Relaxed structures from a DFT study of interstitial H near the interface of HfO2/SiO2 on Si(110)

They can include metastable forms and reference structures, such as a clean host or a free molecule. Learned potentials proposed many of the starting structures, and made any amorphous part.

A periodic cell (H5Hf34O130Si122, net moment 1 μB), relaxed in HSE06:
291
Lattice="10.8885 0 0 0 11.549 0 -0.6497 0.8591 35.8661" pbc="T T T"
Si 2.401 5.852 0.203
Si 8.024 6.009 0.3
Si 1.179 7.908 0.343
Si 6.716 7.983 0.285
Si 2.547 9.86 0.273
Si 6.77 3.97 0.377
Si 7.908 10.047 0.358
Si 6.506 0.389 0.544
Si 2.597 2.139 0.49
Si 8.113 2.056 0.547
Si 1.243 0.227 0.585
Si 1.114 3.94 0.568
Si 3.932 5.967 2.104
Si 5.31 7.911 2.203
Si 3.894 9.803 2.242
Si 5.359 4.073 2.295
Si 9.343 5.985 2.291
Si 10.724 7.922 2.302
Si 9.333 9.86 2.286
Si 5.185 0.21 2.419
Si 9.443 2.103 2.446
Si 3.939 2.184 2.397
Si 10.771 0.175 2.471
Si 10.698 4.061 2.469
Si 2.595 5.992 4.129
Si 6.665 4.077 4.244
Si 8.012 6 4.223
Si 1.194 7.897 4.223
Si 6.622 7.897 4.177
Si 2.573 9.799 4.213
Si 7.997 9.812 4.224
Si 1.253 0.19 4.321
Si 6.644 0.189 4.257
Si 7.987 2.123 4.277
Si 2.546 2.164 4.283
Si 1.212 4.095 4.325
Si 5.288 4.069 6.146
Si 3.918 5.985 6.106
Si 9.364 5.994 6.149
Si 5.284 7.896 6.109
Si 3.94 9.818 6.138
Si 5.282 0.204 6.159
Si 10.724 0.198 6.172
Si 3.939 2.142 6.167
Si 9.371 2.135 6.192
Si 10.725 4.074 6.233
Si 10.744 7.899 6.161
Si 9.363 9.815 6.154
Si 1.231 0.2 8.037
Si 6.614 7.896 8.039
Si 6.636 0.21 8.073
Si 2.577 2.137 8.082
Si 8.002 2.137 8.115
Si 1.214 4.056 8.149
Si 6.641 4.058 8.069
Si 2.582 5.97 8.075
Si 7.991 5.99 8.05
Si 1.233 7.908 8.069
Si 2.587 9.828 8.073
Si 7.978 9.815 8.07
Si 9.419 6.003 9.909
Si 10.701 11.736 9.872
Si 3.896 2.144 10.029
Si 9.409 2.129 10.019
Si 5.31 4.034 10.009
Si 3.918 5.938 10.037
Si -0.135 7.925 9.972
Si 5.248 7.892 9.958
Si 3.913 9.833 10.036
Si 9.356 9.823 9.977
Si 5.269 11.759 9.983
Si -0.159 4.079 10.075
Si 6.859 4.027 11.803
Si 8.09 6.003 11.796
Si 6.707 7.883 11.78
Si 1.125 11.742 11.755
Si 2.371 2.178 11.855
Si 1.246 7.874 11.877
Si 8.034 9.829 11.935
Si 6.671 11.774 11.854
Si 8.109 2.061 11.98
Si 2.547 5.946 11.99
Si 2.518 9.851 11.968
Si 1.031 4.078 12.13
Si 5.378 4.108 13.527
Si 5.154 0.44 13.603
Si 3.842 2.351 13.598
Si 5.385 8.014 13.676
Si 4.097 9.927 13.737
Si -0.134 11.718 13.699
Si 4.076 6.012 13.798
Si 9.281 6 13.799
Si -0.079 7.787 13.78
Si 9.489 9.694 13.833
Si 9.221 1.904 14.108
Si 10.442 3.997 14.144
O 1.229 11.868 14.669
H 5.871 0.684 14.855
H 8.292 6.212 14.891
O 6.352 8.348 14.96
O 3.3 2.792 15.125
O 5.64 3.966 15.193
O 0.828 7.802 15.184
O 3.517 5.484 15.288
O 8.748 9.342 15.269
O 8.247 1.485 15.398
O 3.849 9.709 15.361
O 0.242 4.233 15.652
Si 4.117 4.042 15.841
Si 7.274 9.239 15.931
O 6.855 10.8 16.114
Si 1.252 11.536 16.237
O 0.429 10.152 16.371
Si 7.625 0.594 16.626
Si 0.918 8.623 16.561
Si 3.439 9.907 16.888
O 2.694 11.347 16.923
O 0.51 1.146 17.017
Si -0.135 4.502 17.188
O 2.412 8.678 17.179
O 7.192 8.501 17.348
O 4.058 3.929 17.429
O 9.397 5.382 17.352
O 6.546 1.427 17.526
O 8.798 11.662 17.637
O -0.054 8.033 17.679
O 10.424 3.167 18.028
O 1.051 5.26 17.988
O 4.519 9.918 18.091
Si 0.486 1.934 18.399
O 7.056 5.897 18.642
Si 8.644 5.762 18.706
O 1.942 2.32 19.006
Si 6.528 1.815 19.107
O 8.988 7.336 19.158
Hf 6.862 7.948 19.177
Si 10.485 8.01 19.232
O 7.315 3.18 19.341
Hf 3.661 3.725 19.343
Hf 9.132 11.145 19.491
O -0.096 1.022 19.64
Si 1.248 5.548 19.591
Si 4.233 9.492 19.65
O 5.022 2.068 19.75
O 4.783 7.919 19.667
O 2.833 5.574 19.821
O 7.729 9.636 19.874
O 7.278 0.627 19.966
O 0.592 6.99 19.98
O 10.385 9.448 19.965
O 8.998 4.997 20.088
O 2.746 9.813 20.134
O 0.575 4.379 20.472
O 5.023 4.795 20.503
Hf 6.999 4.564 20.724
O 5.249 10.141 20.72
O 6.707 6.733 21.012
Hf 1.622 1.469 21.068
O 3.01 2.955 21.127
Hf 4.5 6.656 21.421
O 9.044 11.3 21.529
Hf 6.925 10.773 21.593
O 3.184 12.04 21.798
Hf 10.102 4.672 21.923
Hf 4.601 2.112 21.978
O 3.101 7.979 22.024
O 0.732 11.21 21.987
O 6.399 3.073 22.062
O 9.554 7.462 22.103
Hf 2.497 10.008 22.144
Hf 10.002 9.445 22.23
O 8.083 5.04 22.52
O 7.799 9.22 22.587
O 5.67 12.015 22.624
O 9.456 2.893 22.7
O 1.021 2.167 22.819
O 3.408 5.59 22.793
Hf 7.742 7.137 22.81
O 0.958 8.794 22.94
O 0.527 5.562 22.983
O 5.615 7.408 23.104
Hf 10.149 0.89 23.239
Hf 1.79 6.988 23.447
O 3.764 2.904 23.717
Hf 7.586 2.916 23.752
O 3.796 10.027 23.762
O 8.247 0.991 23.893
O 9.799 10.502 23.891
O 5.984 4.694 24.455
Hf 4.019 4.849 24.532
Hf 4.887 8.498 24.625
O 6.292 10.131 24.632
Hf 4.981 11.683 24.575
Hf 1.92 2.307 24.732
O 6.062 1.879 24.797
O 8.336 6.734 24.753
O 3.339 7.121 24.831
O 0.209 1.157 25.008
O 3.142 0.786 25.252
O 2.094 4.289 25.265
O 0.694 6.816 25.354
Hf 8.289 10.548 25.415
O 7.953 3.531 25.651
Hf 7.151 5.456 26.017
O 5.869 7.094 26.002
O 9.703 9.212 25.999
Hf 9.804 7.336 26.113
O 8.914 12.026 26.483
O 4.514 9.235 26.599
O 5.263 11.818 26.637
Hf 6.444 2.366 26.739
O 3.897 5.424 26.652
Hf 1.763 5.697 26.797
O 1.61 2.062 26.878
O 7.368 9.862 27.077
Hf -0.078 12.079 27.055
O 4.41 2.589 27.169
O 8.594 6.145 27.326
Hf 3.269 0.821 27.401
O 6.228 4.293 27.411
O 1.745 10.85 27.381
Hf 4.467 7.34 27.466
O 0.153 4.684 27.566
O 2.455 7.561 27.598
Hf 5.721 10.211 27.918
O -0.111 7.421 27.973
Hf 1.124 9.045 28.27
Hf 4.394 4.182 28.434
O 6.821 1.675 28.519
O -0.391 1.761 28.497
O 2.463 4.596 28.475
O -0.486 10.461 28.501
Hf 1.048 3.078 28.685
O 5.359 8.506 28.94
Hf 9.777 5.687 28.98
O 4.901 6.064 29.036
O 4.296 11.452 29.007
O 2.689 1.911 29.234
O 8.042 11.322 29.641
O 8.267 4.634 29.735
Si 9.497 10.656 29.842
Si 7.307 1.179 29.962
O 0.202 4.353 30.135
O 1.732 8.919 30.079
H 1.884 11.397 30.177
O 4.692 3.303 30.337
O 9.171 9.196 30.348
Hf 4.102 1.144 30.594
O 8.33 2.207 30.644
O 9.739 6.771 30.633
Hf 5.361 7.223 30.642
O 6.025 0.914 30.899
O -0.505 11.488 30.898
Si 8.176 3.759 31.079
O 7.221 7.545 31.067
Si 8.779 7.914 31.217
O 3.992 8.397 31.378
Si 2.402 8.487 31.504
O 0.424 2.321 31.639
Si 0.058 3.905 31.704
Si 5.199 4.059 31.731
O 4.831 5.603 31.716
O 6.797 3.927 31.89
O 1.799 7.054 31.947
Si -0.223 0.909 32.141
O 9.398 4.097 32.111
O 3.347 11.818 32.189
O 2.016 9.545 32.647
O 1.108 4.663 32.667
O 4.441 3.129 32.843
O 9.014 8.332 32.762
O 9.293 1.131 32.958
O 0.879 11.804 33.104
Si 1.29 6.194 33.202
Si 2.301 11.048 33.152
O -0.179 6.613 33.695
Si 9.587 7.68 34.099
Si 8.975 1.16 34.532
Si 4.367 3.076 34.469
O 2.272 6.404 34.496
O 2.741 10.934 34.719
O 8.418 6.904 34.896
O 8.184 11.343 34.922
O 5.049 1.709 35.025
O 8.166 2.502 34.959
O 2.825 3.079 34.953
O 5.125 4.423 34.98
O -0.619 8.829 35.013
H 5.167 8.813 34.959
O -0.493 1.246 35.253
H -0.481 4.626 35.297

A periodic cell (H5Hf34O130Si122, charge -1), relaxed in HSE06:
291
Lattice="10.8885 0 0 0 11.549 0 -0.6497 0.8591 35.8661" pbc="T T T"
Si 2.339 5.872 0.186
Si 2.498 9.884 0.213
Si 7.978 6.008 0.265
Si 1.123 7.934 0.317
Si 6.637 7.959 0.3
Si 6.722 3.964 0.362
Si 7.809 10.017 0.432
Si 1.166 0.23 0.542
Si 8.043 2.037 0.544
Si 2.528 2.141 0.461
Si 1.056 3.952 0.543
Si 6.427 0.382 0.567
Si 3.862 5.96 2.099
Si 5.233 7.902 2.208
Si 3.822 9.802 2.213
Si 5.302 4.071 2.28
Si 9.295 5.98 2.263
Si 10.678 7.919 2.29
Si 9.273 9.845 2.318
Si 5.106 0.208 2.43
Si 10.716 0.164 2.45
Si 9.393 2.095 2.43
Si 3.868 2.185 2.38
Si 10.648 4.054 2.453
Si 2.539 5.981 4.127
Si 6.612 4.069 4.227
Si 7.961 5.993 4.199
Si 1.14 7.887 4.214
Si 6.564 7.887 4.171
Si 2.517 9.79 4.194
Si 7.938 9.803 4.244
Si 1.199 0.182 4.302
Si 6.588 0.183 4.252
Si 7.936 2.115 4.262
Si 2.489 2.158 4.273
Si 1.153 4.086 4.316
Si 5.242 4.057 6.134
Si 3.868 5.971 6.099
Si 9.311 5.983 6.131
Si 5.234 7.883 6.104
Si 3.891 9.807 6.119
Si 5.233 0.194 6.155
Si 10.676 0.188 6.158
Si 3.889 2.131 6.154
Si 9.32 2.123 6.178
Si 10.672 4.063 6.223
Si 10.693 7.887 6.151
Si 9.314 9.805 6.16
Si 7.946 5.976 8.036
Si 6.568 7.881 8.03
Si 1.187 11.735 8.021
Si 6.589 0.196 8.069
Si 2.533 2.124 8.071
Si 7.958 2.122 8.104
Si 1.168 4.041 8.137
Si 6.596 4.043 8.055
Si 2.537 5.955 8.069
Si 1.189 7.894 8.056
Si 2.544 9.814 8.057
Si 7.932 9.801 8.074
Si 9.38 5.984 9.893
Si 5.209 7.875 9.95
Si 10.662 11.719 9.86
Si 3.855 2.128 10.018
Si 9.368 2.111 10.007
Si 5.272 4.017 9.997
Si 3.879 5.92 10.029
Si -0.176 7.907 9.96
Si 3.872 9.815 10.021
Si 9.316 9.807 9.975
Si 5.228 11.743 9.98
Si 10.691 4.06 10.065
Si 1.09 11.721 11.741
Si 2.337 2.157 11.847
Si 6.827 4.006 11.786
Si 8.058 5.982 11.783
Si 6.676 7.863 11.766
Si 1.21 7.851 11.86
Si 7.999 9.812 11.933
Si 6.632 11.754 11.853
Si 8.075 2.039 11.97
Si 2.515 5.926 11.984
Si 2.482 9.828 11.952
Si 0.996 4.058 12.118
Si 5.346 4.086 13.507
Si 5.116 0.412 13.604
Si 3.812 2.329 13.59
Si 5.364 7.993 13.664
Si 4.063 9.896 13.72
Si -0.156 11.696 13.691
Si 4.05 5.991 13.791
Si 9.25 5.979 13.786
Si -0.11 7.767 13.764
Si 9.462 9.673 13.827
Si 9.198 1.881 14.095
Si 10.413 3.976 14.133
O 1.214 11.847 14.648
H 5.827 0.636 14.864
H 8.259 6.192 14.876
O 6.335 8.339 14.937
O 3.279 2.776 15.114
O 5.621 3.942 15.168
O 0.804 7.785 15.158
O 3.502 5.461 15.281
O 8.734 9.305 15.263
O 3.819 9.648 15.338
O 8.228 1.457 15.377
O 0.223 4.207 15.629
Si 4.106 4.018 15.837
Si 7.26 9.209 15.932
O 6.856 10.774 16.109
Si 1.254 11.515 16.219
O 0.421 10.137 16.347
Si 0.893 8.602 16.541
Si 7.634 0.564 16.625
Si 3.425 9.857 16.871
O 2.701 11.308 16.89
O 0.541 1.137 17.001
Si -0.138 4.478 17.174
O 2.385 8.641 17.163
O 9.391 5.351 17.334
O 7.172 8.454 17.333
O 4.067 3.898 17.418
O 6.56 1.403 17.517
O -0.086 8.018 17.649
O 8.826 11.641 17.609
O 1.051 5.249 17.948
O 10.444 3.141 18.015
O 4.51 9.853 18.063
Si 0.521 1.918 18.393
O 7.063 5.882 18.629
Si 8.649 5.74 18.696
O 1.974 2.306 18.993
Si 6.557 1.799 19.1
O 8.998 7.312 19.151
Hf 6.872 7.927 19.188
Si 10.494 7.987 19.216
O 7.331 3.175 19.309
Hf 3.695 3.702 19.35
Hf 9.174 11.124 19.474
O -0.054 0.992 19.622
Si 1.268 5.524 19.555
Si 4.251 9.44 19.635
O 5.055 2.041 19.744
O 4.796 7.867 19.663
O 2.849 5.532 19.778
O 7.773 9.625 19.813
O 7.327 0.617 19.944
O 0.619 6.971 19.937
O 10.418 9.425 19.947
O 9.016 4.977 20.071
O 2.778 9.782 20.138
O 0.59 4.364 20.44
O 5.047 4.78 20.512
Hf 7.026 4.543 20.718
O 5.309 10.094 20.656
O 6.746 6.711 21.007
Hf 1.664 1.428 21.07
O 3.047 2.922 21.119
Hf 4.548 6.633 21.472
O 9.082 11.271 21.507
Hf 6.97 10.738 21.553
O 3.229 12.005 21.785
Hf 10.145 4.68 21.911
Hf 4.64 2.088 21.988
O 6.443 3.046 22.037
O 3.129 7.942 22.016
O 0.771 11.166 21.982
O 9.611 7.423 22.101
Hf 10.049 9.423 22.235
Hf 2.544 9.971 22.158
O 8.119 5.018 22.514
O 7.838 9.176 22.511
O 5.723 11.974 22.576
O 9.522 2.888 22.664
O 1.074 2.123 22.813
O 3.474 5.568 22.838
Hf 7.79 7.117 22.811
O 0.594 5.533 22.969
O 1.005 8.769 22.962
O 5.668 7.399 23.108
Hf 10.2 0.87 23.25
Hf 1.844 6.959 23.48
O 3.805 2.881 23.702
Hf 7.654 2.924 23.722
O 3.887 9.986 23.731
O 8.328 1.01 23.905
O 9.801 10.471 23.884
O 6.038 4.685 24.45
Hf 5.074 11.649 24.54
Hf 4.069 4.775 24.582
O 6.387 10.109 24.633
O 6.144 1.846 24.715
Hf 1.962 2.279 24.749
Hf 4.955 8.473 24.662
O 8.377 6.753 24.752
O 3.392 7.145 24.844
O 0.246 1.135 25.01
O 3.2 0.719 25.152
O 2.106 4.274 25.263
O 0.723 6.795 25.36
Hf 8.349 10.572 25.502
O 8.014 3.53 25.62
Hf 7.2 5.449 26.028
O 5.912 7.078 26.028
O 9.753 9.226 26.04
Hf 9.848 7.34 26.127
O 8.969 12.077 26.545
O 3.916 5.407 26.645
O 4.555 9.227 26.614
O 5.352 11.814 26.61
Hf 6.498 2.368 26.668
O 1.678 2.024 26.849
O 4.483 2.685 26.774
Hf 1.775 5.665 26.834
O 7.386 9.887 27.126
Hf 0.012 12.126 27.112
Hf 3.375 0.805 27.275
O 8.661 6.113 27.315
O 6.29 4.289 27.397
O 1.768 10.864 27.381
Hf 4.482 7.294 27.486
O 2.477 7.563 27.613
O 0.223 4.672 27.67
O -0.081 7.423 27.974
Hf 5.717 10.195 27.969
Hf 1.133 9.061 28.271
Hf 4.42 4.048 28.361
O 2.53 4.662 28.521
O -0.495 10.471 28.518
O -0.161 1.747 28.623
O 6.652 1.801 28.552
O 3.193 2.137 28.818
Hf 1.274 3.072 28.901
O 5.39 8.463 28.945
Hf 9.819 5.659 29.007
O 4.913 5.988 29.026
O 4.235 11.422 28.98
O 7.991 11.452 29.563
O 8.253 4.692 29.757
Si 9.41 10.7 29.804
Si 7.194 1.262 29.97
O 1.702 8.959 30.092
O 0.175 4.301 30.227
O 4.752 3.36 30.345
O 8.946 9.265 30.3
Hf 4.003 1.259 30.537
O 9.757 6.866 30.583
Hf 5.34 7.155 30.63
O 8.218 2.276 30.683
H 2.1 2.502 30.665
O 5.923 0.937 30.908
O 10.297 11.492 30.891
Si 8.122 3.838 31.112
O 7.197 7.46 31.105
Si 8.729 7.942 31.175
O 3.971 8.36 31.326
Si 2.388 8.468 31.488
Si -0.015 3.89 31.801
Si 5.162 4.097 31.753
O 4.731 5.624 31.782
O 6.761 4.044 31.948
O 1.768 7.035 31.926
O 0.177 2.308 31.962
O 3.179 11.81 32.066
Si -0.375 0.826 32.206
O 9.324 4.204 32.152
O 1.044 4.668 32.748
O 9.007 8.381 32.717
O 2.033 9.483 32.68
O 4.424 3.114 32.844
O 9.096 0.922 32.98
Si 2.22 11.031 33.094
O 0.733 11.654 33.123
Si 1.254 6.21 33.199
O -0.201 6.67 33.713
Si 9.539 7.724 34.064
Si 8.86 1.09 34.548
Si 4.316 3.062 34.457
O 2.239 6.433 34.498
O 2.696 10.978 34.674
O 2.773 3.073 34.943
O 8.351 6.948 34.851
O 4.984 1.698 35.044
O 8.053 2.442 34.952
O 5.064 4.411 34.986
H 5.093 8.817 34.971
O 10.191 8.863 35.018
O 8.112 11.28 35.021
O -0.588 1.259 35.229
H -0.56 4.642 35.29

A periodic cell (H5Hf34O130Si122, charge -1), relaxed in HSE06:
291
Lattice="10.8885 0 0 0 11.549 0 -0.6497 0.8591 35.8661" pbc="T T T"
Si 2.412 5.847 0.155
Si 8.051 6.001 0.232
Si 6.725 7.966 0.249
Si 2.559 9.86 0.23
Si 6.79 3.955 0.328
Si 1.196 7.906 0.309
Si 7.917 10.027 0.337
Si 6.518 0.37 0.53
Si 8.127 2.036 0.507
Si 2.596 2.128 0.461
Si 1.121 3.938 0.527
Si 1.242 0.215 0.552
Si 3.938 5.956 2.068
Si 9.35 5.974 2.246
Si 5.319 7.899 2.171
Si 3.902 9.794 2.207
Si 5.374 4.066 2.255
Si 10.738 7.909 2.273
Si 9.343 9.844 2.264
Si 5.192 0.201 2.4
Si 10.778 0.163 2.445
Si 9.452 2.093 2.413
Si 3.946 2.178 2.366
Si 10.709 4.051 2.434
Si 2.605 5.981 4.101
Si 6.627 7.886 4.15
Si 6.652 0.18 4.236
Si 7.995 2.115 4.247
Si 6.671 4.068 4.213
Si 8.021 5.99 4.185
Si 1.201 7.885 4.198
Si 2.581 9.788 4.183
Si 8.004 9.801 4.201
Si 1.261 0.18 4.295
Si 2.555 2.155 4.255
Si 1.218 4.085 4.295
Si 5.288 0.194 6.137
Si 10.731 0.189 6.148
Si 3.943 2.133 6.144
Si 5.295 4.059 6.12
Si 3.922 5.974 6.083
Si 9.367 5.984 6.119
Si 5.29 7.886 6.085
Si 10.75 7.889 6.138
Si 3.944 9.808 6.114
Si 9.368 9.805 6.133
Si 9.375 2.125 6.167
Si 10.731 4.065 6.206
Si 6.643 4.049 8.049
Si 7.995 5.981 8.024
Si 6.615 7.887 8.019
Si 1.232 11.739 8.019
Si 6.638 0.2 8.054
Si 2.58 2.128 8.06
Si 8.007 2.127 8.094
Si 1.215 4.047 8.127
Si 2.585 5.96 8.054
Si 1.234 7.899 8.051
Si 2.59 9.818 8.053
Si 7.982 9.805 8.052
Si 9.419 5.995 9.888
Si 5.249 7.884 9.941
Si 10.704 11.726 9.858
Si 3.894 2.135 10.011
Si 9.409 2.119 10.004
Si 5.31 4.026 9.991
Si 3.917 5.93 10.021
Si -0.132 7.916 9.959
Si 3.91 9.824 10.022
Si 9.356 9.814 9.964
Si 5.269 11.75 9.963
Si -0.157 4.07 10.058
Si 1.121 11.731 11.748
Si 2.367 2.169 11.838
Si 6.857 4.018 11.788
Si 8.087 5.996 11.774
Si 6.702 7.877 11.768
Si 6.668 11.764 11.836
Si 1.243 7.868 11.872
Si 8.035 9.82 11.925
Si 8.106 2.051 11.966
Si 2.546 5.939 11.977
Si 2.522 9.844 11.963
Si 1.026 4.07 12.117
Si 5.374 4.1 13.513
Si 5.154 0.435 13.588
Si 3.839 2.345 13.581
Si 5.388 8.007 13.673
Si 4.101 9.921 13.741
Si -0.14 11.71 13.694
Si 4.076 6.005 13.787
Si 9.274 5.994 13.778
Si -0.083 7.78 13.779
Si 9.482 9.685 13.835
Si 9.209 1.892 14.103
Si 10.424 3.987 14.132
O 1.22 11.863 14.661
H 5.886 0.692 14.827
H 8.278 6.205 14.864
O 6.359 8.339 14.95
O 3.295 2.786 15.102
O 5.633 3.956 15.177
O 0.818 7.79 15.183
O 3.513 5.473 15.27
O 8.741 9.333 15.268
O 8.241 1.479 15.393
O 3.868 9.706 15.365
O 0.204 4.226 15.641
Si 4.111 4.03 15.835
Si 7.265 9.238 15.938
O 6.848 10.803 16.092
Si 1.245 11.53 16.233
O 0.427 10.142 16.354
Si 7.622 0.588 16.633
Si 0.914 8.614 16.564
Si 3.441 9.904 16.892
O 2.691 11.341 16.907
O 0.506 1.139 17.01
Si -0.189 4.488 17.18
O 2.414 8.671 17.164
O 9.338 5.361 17.33
O 4.048 3.915 17.415
O 7.169 8.513 17.355
O 6.546 1.423 17.529
O 8.794 11.643 17.628
O -0.05 8.03 17.685
O 10.385 3.143 18.005
O 0.986 5.258 17.973
O 4.51 9.924 18.1
Si 0.471 1.93 18.396
O 7.021 5.916 18.639
Si 8.607 5.768 18.695
O 1.923 2.331 18.994
Si 6.518 1.817 19.115
O 8.969 7.341 19.134
Hf 6.84 7.963 19.204
Si 10.471 8 19.24
O 7.291 3.193 19.334
Hf 3.656 3.725 19.348
Hf 9.122 11.129 19.498
O -0.107 1.015 19.631
Si 1.204 5.514 19.581
O 5.01 2.064 19.746
O 4.764 7.929 19.679
Si 4.232 9.508 19.67
O 2.787 5.54 19.782
O 7.73 9.635 19.891
O 7.276 0.634 19.97
O 0.557 6.96 19.983
O 10.383 9.44 19.964
O 8.97 5.007 20.072
O 2.748 9.837 20.149
O 0.53 4.343 20.457
O 5.001 4.831 20.493
Hf 6.97 4.579 20.722
O 5.272 10.149 20.719
O 6.699 6.761 21.02
Hf 1.601 1.475 21.079
O 3 2.956 21.12
Hf 4.499 6.683 21.466
O 9.046 11.299 21.52
Hf 6.926 10.807 21.634
O 3.158 12.045 21.81
Hf 10.071 4.682 21.919
Hf 4.574 2.113 22.009
O 3.084 7.989 22.024
O 0.715 11.216 21.99
O 6.366 3.086 22.053
O 9.533 7.482 22.111
Hf 2.481 10.014 22.17
Hf 9.994 9.467 22.26
O 8.051 5.057 22.499
O 7.794 9.251 22.629
O 5.623 12.008 22.637
O 9.437 2.925 22.722
O 1.007 2.174 22.821
O 3.4 5.591 22.793
Hf 7.732 7.148 22.834
O 0.518 5.563 22.952
O 0.944 8.8 22.955
O 5.604 7.426 23.129
Hf 10.129 0.915 23.25
Hf 1.766 6.985 23.459
O 3.745 2.895 23.729
O 8.183 0.988 23.784
Hf 7.547 2.922 23.755
O 3.754 10.015 23.797
O 9.803 10.549 23.902
O 5.959 4.684 24.456
Hf 3.995 4.864 24.555
O 6.242 10.126 24.638
Hf 4.932 11.686 24.61
O 8.319 6.663 24.744
Hf 4.864 8.488 24.687
O 6.042 1.86 24.802
Hf 1.897 2.318 24.765
O 3.325 7.101 24.826
O 0.167 1.208 25.019
O 3.094 0.774 25.277
O 2.088 4.295 25.268
O 0.689 6.796 25.332
Hf 8.219 10.543 25.399
O 7.929 3.52 25.647
O 9.542 9.125 25.87
Hf 7.121 5.45 26.031
O 5.833 7.089 26.036
Hf 9.798 7.294 26.114
O 8.839 12.073 26.406
O 3.893 5.425 26.671
O 4.495 9.222 26.657
O 5.231 11.796 26.657
Hf 6.432 2.341 26.756
Hf 1.754 5.72 26.832
O 1.595 2.083 26.899
O 7.332 9.896 27.082
Hf -0.164 12.115 27.068
O 4.395 2.568 27.191
O 8.571 6.127 27.33
Hf 3.215 0.797 27.444
O 6.22 4.274 27.418
Hf 4.423 7.34 27.546
O 1.689 10.906 27.509
O 0.144 4.707 27.588
O 2.429 7.506 27.642
O -0.128 7.433 27.956
Hf 5.708 10.2 27.975
O 10.248 10.466 28.312
Hf 4.393 4.173 28.431
O 6.808 1.711 28.545
O -0.454 1.825 28.476
O 2.459 4.563 28.484
Hf 1.039 9.103 28.494
Hf 1.043 3.069 28.71
Hf 9.779 5.718 28.98
O 5.373 8.489 29.022
O 4.297 11.451 29.029
O 4.888 6.042 29.078
O 2.65 1.86 29.285
O 8.179 11.413 29.556
O 8.261 4.698 29.776
Si 9.529 10.479 29.8
Si 7.376 1.175 29.953
O 2.276 8.911 30.008
H -0.021 9.251 30.042
O 0.187 4.373 30.144
O 4.714 3.277 30.329
O 8.624 9.226 30.301
Hf 4.162 1.146 30.592
O 9.767 6.887 30.581
O 8.338 2.254 30.657
Hf 5.384 7.178 30.709
O 6.086 0.877 30.893
O -0.496 11.406 30.855
Si 8.17 3.795 31.097
Si 8.704 7.909 31.205
O 7.225 7.274 31.259
Si 2.591 8.485 31.528
O 0.384 2.306 31.604
Si 0.046 3.899 31.7
Si 5.193 4.035 31.726
O 4.754 5.553 31.738
O 4.184 8.356 31.692
O 6.789 3.945 31.916
O 1.884 7.06 31.903
Si -0.239 0.859 32.067
O 9.398 4.122 32.137
O 3.329 11.805 32.136
O 1.114 4.664 32.649
O 2.023 9.531 32.617
O 9.066 8.399 32.716
O 4.45 3.064 32.825
O 9.289 1.079 32.918
Si 1.332 6.207 33.141
Si 2.289 11.041 33.1
O 0.87 11.797 33.064
O -0.129 6.658 33.647
Si 9.621 7.713 34.038
Si 4.371 3.039 34.444
Si 8.981 1.13 34.485
O 2.296 6.395 34.464
O 2.736 10.944 34.678
O 8.451 6.922 34.84
O 8.167 2.47 34.922
O 2.831 3.056 34.933
H 5.169 8.811 34.93
O 8.191 11.319 34.905
O 5.047 1.678 35.021
O 5.13 4.388 34.954
O -0.608 8.845 34.995
O -0.497 1.232 35.229
H -0.481 4.628 35.261
